Relaxed point defects in CaYZn17 (R3m)

Each is one defect in a periodic cell, named by the atoms that it adds and removes. Nearby atoms may have rearranged, and its site needn't be the most stable one. Unless it was free, the lattice is the bulk crystal's, which may come from another functional.

One interstitial H atom (Ca2HY2Zn34), relaxed in r2SCAN with the lattice free:
39
Lattice="-4.4492 7.7077 -0.0115 0.0022 15.4166 -0.0219 0.0024 25.7066 -8.7049" pbc="T T T"
Ca -4.445 33.409 -8.685
Zn -4.419 43.69 -7.464
Zn -2.171 24.448 -6.722
Zn -2.249 32.157 -6.737
Zn -4.431 35.941 -6.741
Zn -2.206 29.566 -6.581
Zn -2.204 37.27 -6.576
Zn -4.437 41.125 -6.592
Zn -2.15 26.961 -6.409
Zn -4.43 30.923 -6.408
Zn -2.274 34.666 -6.416
Zn -4.417 38.561 -5.727
Zn -1.305 17.717 -4.386
Zn -3.101 20.856 -4.387
Zn -1.795 23.14 -4.394
Zn -3.13 25.413 -4.399
Zn -1.267 28.608 -4.416
Zn -2.621 30.846 -4.411
Y -4.445 33.432 -4.443
Ca -4.416 28.277 -4.328
Zn -4.42 23.129 -3.127
Zn -0.014 7.755 -2.387
Zn -2.2 11.541 -2.4
Zn -2.17 19.311 -2.393
H -3.482 12.832 -2.159
Zn -2.248 16.731 -2.24
Zn -4.439 20.568 -2.227
Zn -2.245 24.403 -2.22
Zn -2.146 21.811 -2.06
Zn -2.225 14.159 -2.03
Zn -0.012 17.983 -2.039
Zn -4.423 18.005 -1.332
Y -4.414 12.849 -0.112
Zn -1.799 17.99 -0.053
Zn -3.097 20.281 -0.056
Zn -1.308 8 -0.037
Zn -2.614 10.281 -0.035
Zn -1.255 12.528 -0.02
Zn -3.125 15.716 -0.05

One Y vacancy (Ca4Y3Zn68), relaxed in r2SCAN:
75
Lattice="0 10.2618 4.3367 8.887 -5.1309 4.3367 8.887 5.1309 -4.3367" pbc="T T T"
Ca 8.887 5.131 -4.332
Zn 6.656 3.843 -2.409
Zn 11.118 3.843 -2.409
Zn 8.887 7.707 -2.409
Zn 8.887 2.685 -2.044
Zn 6.769 6.354 -2.044
Zn 11.005 6.354 -2.044
Zn 4.442 2.564 -1.349
Zn 13.332 2.564 -1.349
Zn 8.887 10.264 -1.349
Ca 8.887 0.008 0.023
Zn 3.121 0.286 -0.039
Zn 5.748 0.333 -0.019
Zn 12.026 0.333 -0.019
Zn 14.653 0.286 -0.039
Zn 1.808 2.56 -0.039
Zn 7.188 2.644 -0.044
Zn 10.586 2.644 -0.044
Zn 15.966 2.56 -0.039
Zn 3.163 4.811 -0.019
Zn 14.611 4.811 -0.019
Zn 5.884 4.904 -0.044
Zn 11.89 4.904 -0.044
Ca 4.45 7.692 0.023
Ca 13.324 7.692 0.023
Zn 7.582 7.846 -0.044
Zn 10.192 7.846 -0.044
Zn 6.302 10.248 -0.019
Zn 11.472 10.248 -0.019
Zn 7.574 12.547 -0.039
Zn 10.2 12.547 -0.039
Zn 4.475 2.583 1.23
Zn 13.3 2.583 1.23
Zn 8.887 10.226 1.23
Zn 6.697 -1.249 1.963
Zn 11.077 -1.249 1.963
Zn 8.887 2.515 1.988
Zn 2.267 6.424 1.963
Zn 6.622 6.439 1.988
Zn 11.152 6.439 1.988
Zn 15.507 6.424 1.963
Zn 4.457 10.218 1.963
Zn 13.317 10.218 1.963
Zn 6.648 3.838 2.138
Zn 11.126 3.838 2.138
Zn 8.887 7.716 2.138
Zn 4.432 0.011 2.15
Zn 13.342 0.011 2.15
Zn 2.225 3.833 2.15
Zn 15.549 3.833 2.15
Zn 6.681 11.549 2.15
Zn 11.093 11.549 2.15
Zn 8.887 -2.484 2.291
Zn 6.718 1.252 2.306
Zn 11.056 1.252 2.306
Zn 4.443 5.192 2.306
Zn 13.331 5.192 2.306
Zn 2.292 8.938 2.291
Zn 6.612 8.949 2.306
Zn 11.162 8.949 2.306
Zn 15.482 8.938 2.291
Zn 8.887 5.131 2.899
Y 8.887 0.008 4.264
Zn 7.572 2.858 4.293
Zn 10.202 2.858 4.293
Zn 6.261 5.128 4.293
Zn 11.513 5.128 4.293
Zn 7.576 7.406 4.293
Zn 10.198 7.406 4.293
Y 4.451 7.692 4.264
Y 13.323 7.692 4.264
Zn 8.887 5.131 5.566
Zn 8.887 2.558 6.446
Zn 6.659 6.417 6.446
Zn 11.115 6.417 6.446

One Ca vacancy (Ca3Y4Zn68), relaxed in r2SCAN:
75
Lattice="0 10.2618 4.3367 8.887 -5.1309 4.3367 8.887 5.1309 -4.3367" pbc="T T T"
Zn 6.753 3.899 -2.377
Zn 11.021 3.899 -2.377
Zn 8.887 7.595 -2.377
Zn 8.887 2.612 -2.022
Zn 6.705 6.391 -2.022
Zn 11.069 6.391 -2.022
Zn 4.437 2.562 -1.348
Zn 13.337 2.562 -1.348
Zn 8.887 10.269 -1.348
Zn 5.724 0.313 -0.06
Zn 12.05 0.313 -0.06
Zn 3.133 4.801 -0.06
Zn 14.641 4.801 -0.06
Y 8.887 5.131 -0.06
Zn 6.296 10.279 -0.06
Zn 11.478 10.279 -0.06
Ca 8.887 -0.005 0.009
Zn 3.005 0.234 -0.041
Zn 14.769 0.234 -0.041
Zn 1.705 2.485 -0.041
Zn 16.069 2.485 -0.041
Zn 7.068 2.565 -0.041
Zn 10.706 2.565 -0.041
Zn 5.755 4.839 -0.041
Zn 12.019 4.839 -0.041
Ca 4.44 7.699 0.009
Ca 13.334 7.699 0.009
Zn 7.574 7.99 -0.041
Zn 10.2 7.99 -0.041
Zn 7.587 12.674 -0.041
Zn 10.187 12.674 -0.041
Zn 4.442 2.565 1.232
Zn 13.332 2.565 1.232
Zn 8.887 10.264 1.232
Zn 6.692 -1.267 1.951
Zn 11.082 -1.267 1.951
Zn 8.887 2.515 1.961
Zn 2.249 6.429 1.951
Zn 6.622 6.439 1.961
Zn 11.152 6.439 1.961
Zn 15.525 6.429 1.951
Zn 4.444 10.231 1.951
Zn 13.33 10.231 1.951
Zn 4.428 -0.015 2.096
Zn 13.346 -0.015 2.096
Zn 2.202 3.842 2.096
Zn 15.572 3.842 2.096
Zn 6.67 3.851 2.129
Zn 11.104 3.851 2.129
Zn 8.887 7.691 2.129
Zn 6.66 11.565 2.096
Zn 11.114 11.565 2.096
Zn 8.887 -2.491 2.273
Zn 6.724 1.236 2.29
Zn 11.05 1.236 2.29
Zn 4.433 5.205 2.29
Zn 13.342 5.205 2.29
Zn 2.286 8.942 2.273
Zn 15.488 8.942 2.273
Zn 6.596 8.952 2.29
Zn 11.179 8.952 2.29
Zn 8.887 5.131 3.013
Y 8.887 -0.008 4.253
Zn 7.574 2.86 4.299
Zn 10.2 2.86 4.299
Zn 6.263 5.129 4.299
Zn 11.511 5.129 4.299
Zn 7.577 7.404 4.299
Zn 10.197 7.404 4.299
Y 4.437 7.7 4.253
Y 13.337 7.7 4.253
Zn 8.887 5.131 5.662
Zn 8.887 2.539 6.448
Zn 6.642 6.427 6.448
Zn 11.132 6.427 6.448

One Zn vacancy (Ca4Y4Zn67), relaxed in r2SCAN:
75
Lattice="0 10.2618 4.3367 8.887 -5.1309 4.3367 8.887 5.1309 -4.3367" pbc="T T T"
Ca 8.87 5.109 -4.316
Zn 6.649 3.741 -2.398
Zn 11.047 3.858 -2.368
Zn 8.878 7.65 -2.378
Zn 6.734 6.34 -2.052
Zn 8.826 2.559 -2.028
Zn 11.042 6.367 -2.048
Zn 4.494 2.536 -1.37
Zn 13.323 2.56 -1.351
Zn 8.879 10.267 -1.34
Zn 3.138 0.285 -0.054
Zn 5.785 0.335 -0.12
Zn 7.046 2.519 -0.12
Zn 5.766 4.836 -0.054
Zn 12.026 4.835 -0.052
Y 8.878 5.107 -0.076
Ca 8.9 -0.007 0.042
Zn 12.013 0.295 -0.039
Zn 14.636 0.295 -0.043
Zn 1.827 2.559 -0.038
Zn 10.704 2.56 -0.038
Zn 15.946 2.565 -0.027
Zn 3.141 4.834 -0.038
Zn 14.647 4.849 -0.04
Ca 4.453 7.722 0.021
Ca 13.336 7.693 0.006
Zn 7.566 7.992 -0.034
Zn 10.194 7.992 -0.047
Zn 11.507 10.265 -0.047
Zn 10.192 12.54 -0.034
Zn 6.287 10.308 0.051
Zn 7.547 12.491 0.051
Zn 4.456 2.558 1.221
Zn 13.326 2.564 1.236
Zn 8.85 10.283 1.249
Zn 11.139 6.431 1.947
Zn 13.331 10.227 1.947
Zn 4.528 10.329 1.939
Zn 6.697 -1.261 1.958
Zn 11.066 -1.258 1.976
Zn 8.884 2.528 1.958
Zn 2.257 6.445 1.959
Zn 15.52 6.432 2.003
Zn 6.626 6.462 1.968
Zn 4.447 -0.018 2.098
Zn 13.335 -0.026 2.118
Zn 2.219 3.85 2.119
Zn 11.105 3.85 2.123
Zn 15.54 3.85 2.147
Zn 6.682 3.854 2.098
Zn 8.882 7.716 2.125
Zn 11.09 11.539 2.125
Zn 8.883 -2.492 2.304
Zn 11.043 1.25 2.304
Zn 6.721 1.25 2.258
Zn 4.45 5.212 2.289
Zn 13.331 5.206 2.293
Zn 11.182 8.937 2.277
Zn 15.488 8.941 2.293
Zn 2.32 8.957 2.285
Zn 6.64 9.035 2.308
Zn 8.888 5.141 2.986
Y 13.307 7.71 4.223
Y 8.88 0.004 4.264
Zn 7.567 2.849 4.297
Zn 10.195 2.866 4.31
Zn 6.269 5.126 4.284
Zn 11.507 5.135 4.294
Zn 7.578 7.409 4.298
Zn 10.195 7.407 4.298
Y 4.459 7.716 4.261
Zn 8.886 5.135 5.573
Zn 8.88 2.575 6.484
Zn 6.662 6.416 6.459
Zn 11.133 6.422 6.455
